Relaxed structures from a DFT study of these cases:
- a Si dangling bond (backed by three C) with added O near the interface of SiO2 on the polar faces of 4H-SiC
- a Si dangling bond (backed by three C) near the interface of SiO2 on the polar faces of 4H-SiC

They can include metastable forms and reference structures, such as a clean host or a free molecule. Learned potentials proposed many of the starting structures, and made any amorphous part.

A periodic cell (C91H7O64Si120, charge -1), relaxed in r2SCAN:
282
Lattice="11.0972 0 0 -0.4268 11.089 0 -0.8096 0.6209 25.9901" pbc="T T T"
C 4.06 4.633 0.494
C 4.935 1.632 0.636
C 3.164 7.63 0.611
C 7.96 1.045 0.732
C 0.97 5.306 0.723
C 6.154 6.866 0.69
C 8.27 9.034 0.69
C 10.849 0.116 0.761
C 1.884 2.388 0.757
C 10.01 3.057 0.783
C 7.034 3.896 0.772
C 9.184 6.074 0.811
C 0.181 8.296 0.797
C 5.302 9.82 0.779
C 2.315 10.567 0.755
Si 3.628 2.9 1.226
Si 2.755 5.857 1.161
Si 6.596 2.18 1.341
Si 5.736 5.134 1.286
Si 7.851 7.328 1.343
Si 4.874 8.089 1.322
Si 1.895 8.824 1.336
Si 7.032 10.326 1.267
Si 1.458 0.667 1.377
Si 0.605 3.585 1.38
Si 8.738 4.325 1.387
Si -0.225 6.592 1.431
Si 9.98 9.505 1.371
Si 4.034 11.047 1.358
Si 9.633 1.371 1.492
C 2.758 5.853 3.119
C 6.601 2.162 3.23
C 3.627 2.907 3.157
C 5.734 5.122 3.189
C 7.881 7.329 3.228
C 4.883 8.081 3.21
C 1.912 8.815 3.226
C 7.041 10.322 3.188
C 4.041 11.046 3.238
C 1.474 0.679 3.257
C 9.608 1.399 3.327
C 0.625 3.62 3.258
C 8.742 4.368 3.26
C -0.214 6.583 3.285
C 10.005 9.53 3.254
Si 5.317 3.398 3.841
Si 2.349 4.137 3.818
Si 4.456 6.351 3.822
Si 1.505 7.083 3.85
Si 6.598 8.581 3.835
Si 6.179 0.441 3.859
Si 3.192 1.19 3.855
Si 0.217 1.908 3.92
Si 8.306 2.645 3.89
Si 10.453 4.856 3.892
Si 7.445 5.606 3.854
Si 9.589 7.815 3.888
Si 3.614 9.317 3.863
Si 0.626 10.037 3.878
Si 8.734 10.762 3.898
C 5.327 3.398 5.741
C 2.357 4.142 5.731
C 7.456 5.612 5.746
C 4.468 6.358 5.727
C 1.508 7.089 5.746
C 6.605 8.58 5.735
C 6.185 0.434 5.751
C 3.198 1.19 5.757
C 0.214 1.915 5.793
C 8.312 2.65 5.77
C 10.457 4.867 5.77
C 9.599 7.823 5.77
C 3.622 9.319 5.757
C 0.636 10.045 5.772
C 8.739 10.771 5.778
Si 1.496 0.687 6.406
Si 9.594 1.413 6.391
Si 6.602 2.157 6.382
Si 3.627 2.911 6.389
Si 0.655 3.648 6.387
Si 8.743 4.381 6.381
Si 5.744 5.128 6.367
Si 2.777 5.86 6.388
Si -0.201 6.596 6.379
Si 7.881 7.343 6.372
Si 4.9 8.083 6.376
Si 1.923 8.814 6.394
Si 10.026 9.548 6.405
Si 7.031 10.294 6.399
Si 4.053 11.043 6.392
C 5.748 5.135 8.249
C 7.887 7.353 8.248
C 1.499 0.695 8.29
C 9.598 1.415 8.26
C 6.604 2.154 8.262
C 3.634 2.912 8.285
C 0.665 3.655 8.264
C 8.755 4.386 8.258
C 2.779 5.864 8.285
C -0.189 6.606 8.254
C 4.909 8.085 8.268
C 1.928 8.819 8.282
C 10.034 9.557 8.287
C 7.036 10.301 8.288
C 4.058 11.045 8.284
Si 7.896 0.941 8.922
Si 4.905 1.68 8.943
Si 1.932 2.428 8.932
Si 10.061 3.131 8.864
Si 7.018 3.886 8.852
Si 4.055 4.635 8.933
Si 1.074 5.374 8.931
Si 9.194 6.142 8.854
Si 6.189 6.855 8.904
Si 3.212 7.589 8.929
Si 0.221 8.324 8.919
Si 8.319 9.069 8.916
Si 5.33 9.806 8.931
Si 2.354 10.549 8.919
Si -0.642 11.29 8.917
C 10.077 3.123 10.722
C 7.019 3.883 10.702
C 9.21 6.155 10.709
C 7.905 0.948 10.826
C 1.934 2.442 10.832
C 4.065 4.643 10.838
C 1.079 5.374 10.842
C 6.199 6.858 10.797
C 3.221 7.594 10.828
C 0.225 8.325 10.808
C 8.324 9.072 10.806
C 5.334 9.809 10.831
C 2.354 10.558 10.796
C -0.642 11.301 10.805
C 4.909 1.686 10.861
Si 8.768 4.389 11.131
Si 1.501 0.707 11.417
Si 5.8 5.125 11.415
Si 7.916 7.328 11.416
Si 1.932 8.834 11.434
Si 10.041 9.57 11.418
Si 9.613 1.452 11.468
Si 6.636 2.193 11.456
Si 3.628 2.934 11.514
Si 0.63 3.651 11.477
Si 2.789 5.878 11.491
Si -0.203 6.6 11.468
Si 4.928 8.082 11.489
Si 7.046 10.305 11.451
Si 4.048 11.035 11.479
C 8.787 4.382 12.854
C 1.505 0.714 13.265
C 5.85 5.113 13.295
C 7.943 7.302 13.309
C 1.926 8.849 13.283
C 10.045 9.589 13.282
C 7.048 10.306 13.333
C 9.612 1.48 13.441
C 6.659 2.207 13.375
C 0.592 3.653 13.418
C 2.806 5.897 13.389
C -0.197 6.586 13.413
C 4.947 8.072 13.424
C 4.053 11.033 13.375
C 3.612 2.957 13.469
Si 7.671 5.469 13.829
Si 8.39 2.912 13.898
Si 10.242 4.832 13.9
Si 9.638 7.852 13.899
Si 0.657 10.077 13.887
Si 8.754 10.805 13.949
Si 6.193 0.46 13.956
Si 3.192 1.182 13.969
Si 0.256 1.904 14.007
Si 5.385 3.432 13.966
Si 4.569 6.311 13.967
Si 1.532 7.174 14.038
Si 6.682 8.553 13.976
Si 2.265 4.233 14.072
Si 3.601 9.286 14.055
C 8.75 4.427 15.177
O 9.535 7.992 15.521
O 0.666 10.263 15.52
O 6.054 0.461 15.56
O 2.969 1.07 15.595
O 5.584 3.599 15.589
O 4.716 6.083 15.6
O 1.647 7.458 15.611
O 6.987 8.595 15.607
O 8.734 10.554 15.582
O 0.449 1.697 15.666
O 1.963 4.484 15.676
O 3.443 9.135 15.654
Si 1.55 0.569 16.23
Si 8.474 9.047 16.16
H 8.721 4.457 16.263
Si 5.121 4.816 16.557
Si 2.767 8.05 16.863
Si 6.156 0.697 17.141
H 10.394 1.784 17.1
Si 2.371 4.97 17.194
O 7.406 1.71 17.332
O 3.838 4.279 17.377
O 2.533 6.504 17.541
O 4.838 1.455 17.723
O 6.176 5.2 17.713
O 4.294 8.152 17.665
O 8.706 8.978 17.729
O 5.94 10.337 17.828
O 1.218 11.482 17.826
O 9.99 1.54 17.945
O 1.841 8.981 17.889
O 1.43 4.27 18.322
Si 8.564 2.128 18.371
O 8.647 3.755 18.496
Si 5.387 8.938 18.49
O 8.874 6.467 18.721
Si 1.404 10.19 18.841
O 6.651 7.964 18.863
Si 8.262 7.968 18.912
Si 4.521 2.116 19.17
Si 5.807 4.952 19.308
O 2.96 2.438 19.423
O 5.434 3.39 19.509
Si 8.637 5.047 19.478
O -0.025 9.968 19.59
Si 1.816 3.526 19.708
O 8.139 1.431 19.77
H 4.746 5.833 19.786
O 4.821 9.378 19.948
O 2.469 10.483 20.07
O 4.966 0.986 20.23
O 7.171 5.173 20.162
O 0.46 2.854 20.298
O 8.88 8.599 20.267
O 9.76 4.807 20.618
Si 4.016 10.594 20.598
Si 10.007 9.657 20.758
O 2.35 4.549 20.89
Si 8.613 1.128 21.272
Si -0.595 3.548 21.324
O 9.224 10.97 21.308
O 9.412 2.455 21.78
O 1.04 6.656 21.752
O -0.286 8.978 22.003
O 7.28 0.858 22.175
Si 1.596 5.189 22.174
O 4.462 10.553 22.177
O 0.324 4.203 22.522
Si 0.181 7.626 22.719
Si 5.546 11.439 23.009
O 9.958 6.792 23.198
O 2.498 5.438 23.508
O 5.148 1.494 23.782
O 1.14 7.943 24.003
O 8.815 4.47 24.108
O 4.168 3.692 24.231
O 9.774 2.048 24.334
O 5.057 5.998 24.294
O 3.93 8.196 24.261
O 6.679 8.233 24.279
O 2.387 10.138 24.336
O 8.682 10.4 24.329
O 6.116 10.621 24.281
O -0.013 11.228 24.335
O 2.585 1.616 24.379
Si 9.59 5.881 24.469
Si 3.672 5.158 24.591
Si 4.069 2.19 24.733
Si 2.431 8.575 24.745
Si 5.31 7.516 24.809
Si 7.295 9.676 24.822
Si 1.487 11.333 24.903
Si 9.623 11.633 24.886
Si 8.789 3.13 25.046
O 7.433 2.148 25.319
O -0.091 5.671 25.282
O 8.559 6.777 25.355
H 0.991 3.02 25.652
H 6.256 4.505 25.667
H -0.646 8.868 25.691
H 4.464 10.457 25.677

A periodic cell (C91H7O64Si120, charge +1), relaxed in r2SCAN:
282
Lattice="11.0972 0 0 -0.4268 11.089 0 -0.8096 0.6209 25.9901" pbc="T T T"
C 4.06 4.631 0.5
C 4.931 1.631 0.646
C 3.172 7.62 0.623
C 7.962 1.035 0.732
C 0.973 5.296 0.723
C 6.159 6.858 0.696
C 8.277 9.022 0.696
C 10.852 0.106 0.757
C 1.887 2.376 0.755
C 10.015 3.045 0.78
C 7.034 3.883 0.772
C 9.185 6.061 0.81
C 0.184 8.283 0.799
C 5.305 9.811 0.779
C 2.319 10.554 0.754
Si 3.626 2.894 1.227
Si 2.755 5.848 1.163
Si 6.596 2.168 1.34
Si 5.739 5.124 1.284
Si 7.855 7.316 1.344
Si 4.879 8.08 1.325
Si 1.897 8.812 1.336
Si 7.035 10.315 1.263
Si 1.46 0.654 1.371
Si 0.606 3.573 1.375
Si 8.739 4.31 1.381
Si -0.224 6.579 1.428
Si 9.984 9.494 1.369
Si 4.034 11.037 1.355
Si 9.635 1.358 1.488
C 2.752 5.837 3.123
C 6.596 2.143 3.232
C 3.621 2.892 3.16
C 5.73 5.105 3.19
C 7.877 7.313 3.231
C 4.879 8.066 3.214
C 1.906 8.798 3.23
C 7.035 10.305 3.19
C 4.036 11.029 3.239
C 1.47 0.66 3.257
C 9.604 1.38 3.327
C 0.62 3.601 3.259
C 8.737 4.349 3.258
C -0.22 6.565 3.286
C 10.002 9.514 3.256
Si 3.186 1.171 3.85
Si 5.312 3.38 3.833
Si 2.342 4.119 3.813
Si 7.44 5.587 3.845
Si 4.45 6.334 3.815
Si 1.498 7.066 3.844
Si 6.593 8.564 3.83
Si 6.171 0.421 3.855
Si 0.213 1.887 3.914
Si 8.3 2.624 3.882
Si 10.447 4.837 3.883
Si 9.583 7.798 3.881
Si 3.607 9.3 3.859
Si 0.62 10.019 3.874
Si 8.728 10.743 3.892
C 5.316 3.374 5.74
C 2.345 4.119 5.732
C 7.445 5.589 5.743
C 4.456 6.337 5.726
C 1.495 7.067 5.748
C 6.591 8.558 5.737
C 6.169 0.408 5.756
C 3.185 1.164 5.76
C 0.205 1.887 5.796
C 8.3 2.623 5.768
C 10.445 4.842 5.768
C 9.586 7.801 5.77
C 3.608 9.296 5.763
C 0.623 10.021 5.777
C 8.726 10.746 5.78
Si 1.486 0.658 6.403
Si 9.581 1.386 6.382
Si 6.588 2.13 6.37
Si 3.615 2.885 6.376
Si 0.642 3.62 6.372
Si 8.729 4.353 6.364
Si 5.733 5.105 6.351
Si 2.766 5.838 6.373
Si -0.215 6.572 6.364
Si 7.866 7.321 6.357
Si 4.886 8.06 6.366
Si 1.908 8.791 6.387
Si 10.013 9.523 6.397
Si 7.017 10.27 6.392
Si 4.035 11.018 6.39
C 8.733 4.35 8.248
C 5.731 5.109 8.241
C 7.864 7.328 8.242
C 1.485 0.658 8.308
C 9.58 1.383 8.261
C 6.583 2.12 8.26
C 3.617 2.879 8.281
C 0.646 3.619 8.257
C 2.763 5.837 8.281
C -0.212 6.576 8.251
C 4.888 8.06 8.273
C 1.907 8.789 8.293
C 10.016 9.528 8.294
C 7.017 10.274 8.292
C 4.03 11.012 8.302
Si 10.04 3.099 8.845
Si 6.993 3.852 8.831
Si 9.159 6.105 8.82
Si 7.876 0.914 8.915
Si 4.885 1.647 8.934
Si 1.915 2.394 8.918
Si 4.042 4.6 8.9
Si 1.054 5.337 8.892
Si 6.167 6.828 8.887
Si 3.191 7.563 8.915
Si 0.2 8.292 8.907
Si 8.3 9.042 8.907
Si 5.313 9.781 8.925
Si 2.331 10.506 8.938
Si -0.662 11.261 8.915
C 10.051 3.089 10.713
C 6.981 3.845 10.685
C 9.152 6.107 10.677
C 7.879 0.923 10.834
C 1.914 2.404 10.829
C 4.051 4.598 10.812
C 1.054 5.332 10.811
C 6.169 6.832 10.793
C 3.196 7.56 10.842
C 0.19 8.276 10.824
C 8.302 9.044 10.811
C 5.314 9.786 10.835
C -0.664 11.27 10.815
C 4.88 1.648 10.868
C 2.322 10.497 10.869
Si 8.725 4.34 11.102
Si 1.468 0.681 11.429
Si 0.603 3.609 11.443
Si 5.779 5.094 11.388
Si 2.779 5.82 11.4
Si -0.273 6.532 11.366
Si 7.886 7.301 11.398
Si 10.014 9.544 11.418
Si 9.587 1.422 11.462
Si 6.605 2.166 11.453
Si 3.607 2.896 11.493
Si 4.912 8.068 11.471
Si 1.886 8.754 11.459
Si 7.026 10.282 11.451
Si 4.035 11.003 11.493
C 8.718 4.321 12.828
C 1.475 0.74 13.283
C 5.818 5.095 13.272
C 2.818 5.817 13.321
C -0.331 6.47 13.303
C 7.924 7.274 13.299
C 10.039 9.561 13.292
C 7.031 10.289 13.342
C 6.619 2.196 13.392
C 0.56 3.635 13.396
C 4.936 8.079 13.415
C 4.054 11.035 13.407
C 9.585 1.456 13.452
C 3.593 2.931 13.468
C 1.936 8.953 13.456
Si 7.639 5.44 13.809
Si 1.367 6.767 13.767
Si 8.34 2.87 13.896
Si 10.161 4.736 13.856
Si 4.586 6.328 13.929
Si 9.611 7.827 13.889
Si 0.587 10.165 13.94
Si 6.194 0.46 13.98
Si 3.172 1.172 13.987
Si 0.218 1.91 14.015
Si 5.352 3.433 13.982
Si 2.248 4.152 14.039
Si 6.686 8.534 13.98
Si 8.732 10.781 13.958
Si 3.677 9.32 14.096
O 1.456 8.074 14.66
C 8.711 4.395 15.162
O 4.804 6.212 15.549
O 9.544 7.944 15.515
O 6.065 0.466 15.587
O 2.959 1.085 15.616
O 5.489 3.663 15.612
O 1.933 4.579 15.618
O 6.996 8.561 15.611
O 0.619 10.341 15.573
O 8.734 10.518 15.585
O 0.447 1.776 15.678
O 3.505 9.129 15.717
H 8.701 4.439 16.248
Si 8.486 9.011 16.166
Si 1.526 0.648 16.271
Si 5.173 4.963 16.533
O 2.371 6.855 16.897
H 10.378 1.839 17.121
Si 2.358 5.241 17.064
Si 3.074 8.325 17.089
Si 6.197 0.744 17.163
O 7.415 1.788 17.341
O 3.83 4.668 17.376
O 6.254 5.326 17.664
O 8.738 8.969 17.731
O 4.851 1.439 17.754
O 6.041 10.379 17.838
O 1.642 0.492 17.865
O 4.484 8.141 17.854
O 9.984 1.548 17.953
O 2.064 9.17 18.029
O 1.479 4.706 18.308
Si 8.575 2.166 18.405
O 8.693 3.789 18.53
O 8.918 6.493 18.709
Si 5.542 9.064 18.655
Si 1.454 10.364 18.949
Si 8.365 7.997 18.968
Si 4.516 2.24 19.131
O 6.751 8.074 19.065
O 2.961 2.677 19.204
Si 5.86 5.061 19.262
O 5.468 3.501 19.36
Si 8.674 5.091 19.502
Si 1.864 3.781 19.615
O 0.037 10.03 19.636
H 4.8 5.943 19.739
O 8.137 1.453 19.789
O 4.834 9.604 19.984
O 0.508 3.07 20.14
O 7.198 5.243 20.151
O 2.476 10.681 20.183
O 4.897 1.216 20.311
O 9.028 8.597 20.296
O 9.771 4.895 20.662
Si 4.029 10.802 20.687
Si 10.08 9.704 20.823
O 2.435 4.695 20.852
Si 8.665 1.18 21.289
Si -0.52 3.63 21.281
O 9.246 10.998 21.318
O 9.537 2.486 21.712
O 1.049 6.721 21.745
O -0.229 9.042 22.073
O 7.349 0.953 22.225
Si 1.657 5.273 22.163
O 4.511 10.698 22.229
O 0.423 4.231 22.476
Si 0.192 7.651 22.757
Si 5.623 11.535 23.078
O 9.967 6.803 23.201
O 2.539 5.53 23.495
O 5.23 1.58 23.852
O 1.139 7.922 24.049
O 8.84 4.459 24.096
O 4.089 3.699 24.217
O 9.77 2.029 24.309
O 5.086 5.982 24.311
O 3.938 8.174 24.266
O 6.682 8.24 24.276
O 2.396 10.114 24.333
O 8.709 10.372 24.328
O 6.159 10.645 24.302
O 0.001 11.228 24.33
O 2.62 1.579 24.364
Si 9.594 5.878 24.467
Si 3.677 5.179 24.599
Si 4.069 2.206 24.752
Si 5.325 7.508 24.816
Si 2.444 8.558 24.762
Si 7.318 9.666 24.83
Si 1.501 11.313 24.899
Si 9.635 11.622 24.88
Si 8.804 3.119 25.039
O 7.454 2.132 25.324
O -0.089 5.661 25.282
O 8.553 6.763 25.353
H 0.996 3.007 25.65
H 6.255 4.491 25.667
H -0.644 8.857 25.694
H 4.463 10.443 25.676

A periodic cell (C91H7O64Si120, charge +1), relaxed in r2SCAN:
282
Lattice="11.0972 0 0 -0.4268 11.089 0 -0.8096 0.6209 25.9901" pbc="T T T"
C 4.069 4.632 0.504
C 4.94 1.632 0.649
C 3.179 7.622 0.626
C 7.97 1.037 0.737
C 0.981 5.298 0.728
C 6.167 6.859 0.7
C 8.284 9.024 0.7
C 10.859 0.108 0.762
C 1.894 2.379 0.76
C 10.022 3.047 0.785
C 7.042 3.886 0.778
C 9.193 6.063 0.816
C 0.192 8.285 0.804
C 5.313 9.813 0.784
C 2.326 10.556 0.759
Si 3.634 2.896 1.231
Si 2.763 5.85 1.167
Si 6.605 2.171 1.346
Si 5.747 5.126 1.29
Si 7.863 7.318 1.349
Si 4.887 8.082 1.33
Si 1.905 8.815 1.341
Si 7.043 10.317 1.269
Si 1.467 0.657 1.376
Si 0.614 3.575 1.381
Si 8.747 4.313 1.389
Si -0.216 6.582 1.434
Si 9.991 9.496 1.373
Si 4.042 11.039 1.359
Si 9.642 1.361 1.494
C 2.761 5.84 3.128
C 6.606 2.147 3.238
C 3.63 2.895 3.164
C 5.74 5.108 3.197
C 7.887 7.315 3.237
C 4.89 8.068 3.219
C 1.916 8.801 3.234
C 7.046 10.307 3.195
C 4.046 11.032 3.243
C 1.478 0.665 3.261
C 9.613 1.385 3.333
C 0.629 3.606 3.265
C 8.747 4.353 3.266
C -0.21 6.568 3.292
C 10.011 9.517 3.261
Si 5.321 3.383 3.839
Si 2.351 4.122 3.818
Si 4.46 6.337 3.82
Si 6.604 8.566 3.836
Si 6.183 0.425 3.858
Si 3.195 1.175 3.852
Si 0.221 1.893 3.919
Si 8.31 2.63 3.89
Si 10.456 4.841 3.892
Si 7.45 5.591 3.854
Si 1.508 7.068 3.85
Si 9.593 7.8 3.889
Si 3.618 9.303 3.862
Si 0.629 10.023 3.878
Si 8.738 10.747 3.898
C 5.325 3.377 5.746
C 2.355 4.122 5.737
C 4.467 6.339 5.731
C 6.606 8.56 5.745
C 6.184 0.413 5.757
C 3.195 1.169 5.761
C 0.213 1.896 5.801
C 8.311 2.631 5.779
C 10.456 4.848 5.779
C 7.457 5.593 5.753
C 1.505 7.07 5.755
C 9.599 7.804 5.78
C 3.62 9.3 5.763
C 0.633 10.026 5.78
C 8.739 10.752 5.786
Si 1.493 0.666 6.403
Si 9.592 1.393 6.39
Si 6.599 2.135 6.376
Si 3.625 2.889 6.381
Si 0.653 3.627 6.384
Si 8.742 4.362 6.38
Si 5.743 5.107 6.357
Si 2.775 5.84 6.379
Si -0.203 6.576 6.377
Si 7.881 7.322 6.371
Si 4.899 8.063 6.368
Si 1.919 8.796 6.388
Si 10.024 9.528 6.403
Si 7.03 10.274 6.396
Si 4.05 11.023 6.385
C 5.743 5.109 8.247
C 1.49 0.669 8.301
C 9.592 1.391 8.27
C 6.596 2.127 8.264
C 3.625 2.882 8.287
C 0.658 3.629 8.273
C 8.749 4.363 8.272
C 2.774 5.839 8.288
C -0.196 6.581 8.269
C 7.884 7.327 8.262
C 4.904 8.062 8.27
C 1.92 8.796 8.29
C 10.026 9.532 8.299
C 7.031 10.278 8.295
C 4.048 11.02 8.289
Si 7.008 3.857 8.84
Si 7.887 0.919 8.92
Si 4.897 1.652 8.934
Si 1.922 2.399 8.928
Si 10.053 3.105 8.862
Si 4.052 4.602 8.908
Si 1.07 5.345 8.918
Si 9.188 6.116 8.861
Si 6.18 6.828 8.891
Si 3.207 7.566 8.908
Si 0.212 8.3 8.913
Si 8.31 9.045 8.916
Si 5.324 9.785 8.919
Si 2.346 10.525 8.913
Si -0.653 11.264 8.918
C 10.066 3.095 10.73
C 7.002 3.848 10.694
C 9.2 6.125 10.746
C 7.888 0.926 10.837
C 1.916 2.405 10.843
C 4.062 4.596 10.821
C 6.18 6.825 10.794
C 3.212 7.568 10.824
C 0.214 8.299 10.828
C 8.306 9.044 10.819
C 5.323 9.788 10.828
C 2.341 10.529 10.812
C -0.66 11.268 10.818
C 4.892 1.652 10.867
C 1.082 5.341 10.854
Si 8.745 4.345 11.127
Si 1.477 0.672 11.422
Si 5.791 5.084 11.391
Si 2.811 5.834 11.422
Si -0.197 6.569 11.44
Si 7.885 7.304 11.417
Si 1.925 8.809 11.398
Si 10.016 9.543 11.425
Si 9.594 1.424 11.467
Si 6.612 2.165 11.458
Si 3.612 2.891 11.501
Si 0.614 3.613 11.475
Si 4.922 8.067 11.458
Si 7.03 10.285 11.45
Si 4.039 11.005 11.475
C 8.709 4.303 12.85
C 1.474 0.662 13.283
C 5.83 5.062 13.273
C 7.851 7.269 13.314
C 1.914 8.824 13.306
C 10.009 9.547 13.305
C 7.02 10.288 13.34
C 6.601 2.172 13.401
C 0.563 3.626 13.435
C 2.874 5.824 13.355
C 4.92 8.071 13.403
C 4.027 10.997 13.398
C 9.581 1.45 13.45
C 3.579 2.912 13.462
C -0.431 6.479 13.49
Si 7.626 5.417 13.825
Si 1.735 7.122 13.821
Si 8.321 2.847 13.908
Si 10.132 4.703 13.905
Si 4.639 6.308 13.928
Si 9.491 7.848 13.921
Si 0.6 10.044 13.925
Si 6.169 0.436 13.98
Si 3.159 1.144 13.978
Si 0.223 1.863 14.017
Si 5.333 3.41 13.991
Si 6.64 8.55 13.986
Si 3.611 9.268 14.04
Si 8.719 10.787 13.963
Si 2.255 4.164 14.062
O 0.506 6.667 14.728
C 8.673 4.354 15.184
O 9.427 7.983 15.539
O 6.037 0.442 15.59
O 2.954 1.018 15.608
O 5.448 3.652 15.623
O 4.869 6.215 15.55
O 6.91 8.618 15.623
O 3.332 9.014 15.646
O 0.675 10.201 15.562
O 8.693 10.555 15.597
O 0.429 1.649 15.673
O 2.062 4.401 15.674
Si 8.399 9.06 16.193
Si 1.532 0.542 16.253
H 8.653 4.392 16.27
Si 5.195 4.965 16.549
O 2.346 6.812 16.793
H 10.378 1.761 17.118
Si 2.374 5.197 17.058
Si 3.034 8.272 17.081
Si 6.19 0.739 17.162
O 7.419 1.772 17.332
O 3.872 4.747 17.447
O 4.85 1.447 17.746
O 6.297 5.286 17.674
O 4.472 8.139 17.792
O 8.67 9.004 17.755
O 1.216 11.493 17.848
O 6.02 10.376 17.85
O 9.984 1.521 17.967
O 2.04 9.081 18.064
O 1.486 4.707 18.314
Si 8.578 2.155 18.401
O 8.708 3.779 18.522
Si 5.513 9.046 18.64
O 8.904 6.499 18.708
Si 8.328 7.995 18.974
Si 1.434 10.302 18.96
Si 4.509 2.228 19.131
O 6.711 8.048 19.06
O 2.955 2.668 19.192
Si 5.874 5.037 19.27
O 5.466 3.481 19.387
Si 8.684 5.085 19.492
Si 1.866 3.775 19.617
O 0.008 9.985 19.632
H 4.829 5.936 19.744
O 8.127 1.457 19.788
O 4.782 9.562 19.965
O 0.512 3.059 20.143
O 7.214 5.214 20.159
O 2.446 10.642 20.195
O 4.871 1.182 20.297
O 8.981 8.593 20.311
O 9.79 4.897 20.645
Si 4.005 10.77 20.684
Si 10.052 9.687 20.829
O 2.439 4.685 20.856
Si 8.659 1.181 21.286
Si -0.518 3.627 21.277
O 9.24 10.998 21.315
O 9.531 2.488 21.707
O 1.057 6.717 21.75
O -0.248 9.029 22.074
O 7.343 0.95 22.219
Si 1.66 5.266 22.166
O 4.516 10.674 22.218
O 0.422 4.227 22.475
Si 0.195 7.646 22.76
Si 5.62 11.523 23.071
O 9.973 6.794 23.206
O 2.542 5.518 23.5
O 5.22 1.564 23.843
O 1.146 7.928 24.047
O 8.843 4.458 24.102
O 4.109 3.699 24.223
O 9.773 2.029 24.312
O 5.09 5.985 24.313
O 3.945 8.178 24.27
O 6.689 8.239 24.281
O 2.403 10.119 24.337
O 8.714 10.374 24.332
O 6.162 10.641 24.299
O 0.006 11.228 24.335
O 2.62 1.586 24.372
Si 9.6 5.875 24.474
Si 3.685 5.177 24.603
Si 4.075 2.205 24.754
Si 5.331 7.509 24.82
Si 2.451 8.562 24.765
Si 7.323 9.667 24.833
Si 1.506 11.317 24.904
Si 9.64 11.623 24.884
Si 8.808 3.118 25.045
O 7.457 2.134 25.328
O -0.082 5.662 25.288
O 8.561 6.763 25.359
H 1.003 3.012 25.655
H 6.266 4.495 25.673
H -0.636 8.858 25.699
H 4.473 10.445 25.681
